Relaxed structures: In0.875Ga0.125As/In0.8125Al0.1875As on InP(001)

Each layer is strained to the substrate's lattice, and an alloy is one quasirandom cell.

A superlattice of the two layers (Al5As48Ga3In40), relaxed in r2SCAN:
96
Lattice="8.3226 0 0 0 8.3226 0 0 0 36.9628" pbc="T T T"
In 8.306 8.295 0.7
Ga 4.177 4.177 0.759
In 8.308 4.18 0.751
In 4.175 8.299 0.753
As 2.175 4.173 2.211
As 6.147 4.161 2.235
As 2.064 8.314 2.284
As 6.257 8.321 2.308
In 2.095 2.099 3.842
In 6.229 2.098 3.845
In 2.094 6.225 3.838
In 6.229 6.223 3.84
As 4.173 2.079 5.445
As 8.312 2.089 5.424
As 4.162 6.244 5.419
As 8.321 6.232 5.398
In 4.185 4.178 7.001
In 8.299 4.177 6.996
In 4.183 8.305 7.006
In 8.297 8.304 7.002
As 2.087 0.002 8.546
As 2.079 4.16 8.524
As 6.244 4.258 8.62
As 6.229 8.223 8.642
In 2.102 2.095 10.102
In 6.228 2.092 10.101
In 2.097 6.229 10.1
Ga 6.228 6.226 10.106
As 8.228 6.253 11.543
As 0.004 2.065 11.634
As 4.255 6.154 11.613
As 4.165 2.174 11.704
Ga 4.182 4.181 13.12
In 8.311 4.182 13.137
In 4.178 8.304 13.139
In 8.306 8.298 13.183
As 2.188 4.179 14.581
As 6.141 4.164 14.605
As 6.219 0.002 14.746
As 2.103 8.317 14.72
In 2.128 2.128 16.243
In 6.201 2.127 16.248
In 2.127 6.204 16.241
In 6.198 6.2 16.244
As 0 6.23 17.749
As 8.316 2.093 17.774
As 4.176 2.19 17.903
As 4.164 6.136 17.879
In 8.3 4.176 19.343
In 4.181 8.31 19.34
In 8.296 8.307 19.338
Al 4.181 4.179 19.351
As 2.18 4.165 20.76
As 2.085 0.003 20.874
As 6.141 4.263 20.855
As 6.228 8.223 20.967
In 2.121 2.122 22.384
In 6.207 2.115 22.381
In 2.115 6.208 22.389
Al 6.207 6.208 22.385
As 8.222 6.226 23.801
As 0.003 2.088 23.893
As 4.262 6.139 23.916
As 4.164 2.181 24.009
Al 4.178 4.181 25.425
In 8.309 4.181 25.43
In 4.175 8.301 25.424
In 8.306 8.296 25.424
As 2.184 4.176 26.873
As 6.139 4.163 26.896
As 6.232 0 27.013
As 2.089 8.316 26.989
In 2.119 2.121 28.525
In 6.207 2.119 28.527
In 2.118 6.208 28.521
In 6.205 6.205 28.524
As 8.321 6.233 30.038
As 8.314 2.087 30.062
As 4.162 6.141 30.15
As 4.175 2.183 30.174
Al 4.179 4.178 31.617
In 8.298 4.175 31.624
In 4.179 8.308 31.62
In 8.293 8.305 31.631
As 2.183 4.165 33.032
As 6.133 4.261 33.127
As 2.088 0.003 33.161
As 6.219 8.22 33.255
In 2.126 2.128 34.662
In 6.201 2.12 34.659
In 2.118 6.2 34.668
Al 6.2 6.198 34.665
As 8.22 6.211 36.068
As 0.002 2.1 36.16
As 4.258 6.139 36.205
As 4.163 2.179 36.296
